Relaxed crystal structures

As (R-3m), no spin, relaxed in r2SCAN:
{"group": "R-3m", "cell": {"a": 3.589, "c": 15.342}, "sites": [["As", "6c", 0, 0, 0.2113]]}

NbGe (P213), relaxed in PBEsol:
{"group": "P2_13", "cell": {"a": 5.1}, "sites": [["Nb", "4a", 0.1102, 0.1102, 0.1102], ["Ge", "4a", 0.4031, 0.4031, 0.4031]]}
